Relaxed structures: Si0.5Ge0.5/Ge on Si0.5Ge0.5(110)

Each layer is strained to the substrate's lattice, and an alloy is one quasirandom cell.

A superlattice of the two layers (Ge96Si32), relaxed in r2SCAN:
128
Lattice="7.8362 0 0 0 11.082 0 0 0 31.7799" pbc="T T T"
Ge 0 0.035 1.016
Si 3.918 0.033 1.019
Ge 5.848 4.147 1.019
Ge 1.988 4.158 0.987
Ge 0 5.548 0.982
Si 3.918 5.546 0.987
Ge 1.989 9.713 1.024
Ge 5.847 9.724 0.992
Si 3.946 1.36 2.968
Si 7.809 1.417 2.964
Ge 1.975 2.74 2.98
Si 5.861 2.743 2.968
Ge 3.888 6.896 2.962
Ge 0.03 6.961 2.958
Si 1.979 8.334 2.978
Ge 5.858 8.331 2.991
Ge 0 0 4.901
Si 3.918 0 4.905
Si 1.989 4.13 4.931
Si 5.847 4.129 4.867
Ge 0 5.481 4.893
Si 3.918 5.481 4.897
Si 1.99 9.722 4.87
Si 5.846 9.723 4.934
Si 0.028 1.411 6.838
Si 3.89 1.361 6.84
Si 1.974 2.742 6.827
Ge 5.863 2.741 6.821
Ge 3.95 6.897 6.834
Ge 7.805 6.955 6.832
Ge 1.976 8.336 6.819
Si 5.86 8.337 6.826
Ge 0 0.054 8.808
Si 3.918 0.05 8.803
Ge 1.99 4.135 8.779
Ge 5.847 4.135 8.834
Ge 0 5.544 8.808
Si 3.918 5.539 8.803
Ge 1.99 9.72 8.834
Ge 5.846 9.72 8.779
Si 3.947 1.359 10.766
Si 7.808 1.414 10.775
Ge 1.975 2.741 10.794
Si 5.862 2.742 10.787
Ge 3.886 6.895 10.773
Ge 0.031 6.958 10.783
Si 1.978 8.338 10.788
Ge 5.859 8.336 10.795
Si 3.918 0 12.703
Si 1.987 4.131 12.747
Si 5.849 4.131 12.682
Ge 0 5.479 12.718
Si 3.918 5.481 12.71
Si 1.988 9.725 12.679
Si 5.849 9.724 12.745
Ge 0 11.08 12.708
Si 0.027 1.404 14.649
Si 3.891 1.377 14.623
Si 1.967 2.741 14.644
Ge 5.869 2.739 14.631
Ge 3.948 6.915 14.627
Ge 1.969 8.33 14.62
Si 5.867 8.332 14.634
Ge 7.806 6.947 14.657
Ge 0 0.032 16.609
Ge 3.918 0.032 16.606
Ge 1.96 4.119 16.608
Ge 5.876 4.13 16.64
Ge 0 5.547 16.646
Ge 3.918 5.545 16.642
Ge 1.961 9.695 16.635
Ge 5.875 9.684 16.604
Ge 3.918 1.373 18.645
Ge 1.957 2.783 18.647
Ge 5.879 8.33 18.638
Ge 0 1.367 18.651
Ge 5.879 2.781 18.663
Ge 0.001 6.911 18.66
Ge 3.917 6.916 18.653
Ge 1.957 8.328 18.652
Ge 0 0.01 20.672
Ge 3.918 0.011 20.667
Ge 1.959 4.146 20.668
Ge 5.877 4.146 20.678
Ge 0 5.556 20.68
Ge 3.918 5.557 20.675
Ge 1.959 9.683 20.675
Ge 5.877 9.683 20.665
Ge 0 1.374 22.69
Ge 3.918 1.372 22.69
Ge 1.96 2.783 22.687
Ge 5.876 2.783 22.695
Ge 0 6.916 22.697
Ge 3.918 6.914 22.696
Ge 1.96 8.324 22.696
Ge 5.876 8.325 22.688
Ge 0 0.014 24.711
Ge 3.918 0.015 24.716
Ge 1.959 4.143 24.708
Ge 5.877 4.142 24.715
Ge 0 5.552 24.711
Ge 3.918 5.553 24.716
Ge 1.959 9.687 24.715
Ge 5.877 9.687 24.708
Ge 0 1.371 26.734
Ge 3.918 1.375 26.74
Ge 1.958 2.784 26.728
Ge 5.878 2.783 26.736
Ge 0 6.914 26.727
Ge 3.918 6.917 26.734
Ge 1.958 8.325 26.734
Ge 5.878 8.325 26.726
Ge 1.961 4.147 28.744
Ge 0 5.558 28.747
Ge 5.875 9.682 28.747
Ge 0 0.011 28.756
Ge 3.918 0.012 28.762
Ge 5.875 4.145 28.754
Ge 3.918 5.559 28.754
Ge 1.961 9.681 28.758
Ge 0.001 1.383 30.769
Ge 3.918 1.355 30.799
Ge 1.968 2.783 30.759
Ge 5.869 2.785 30.775
Ge 3.919 6.896 30.794
Ge 7.835 6.925 30.762
Ge 1.967 8.331 30.786
Ge 5.868 8.33 30.772
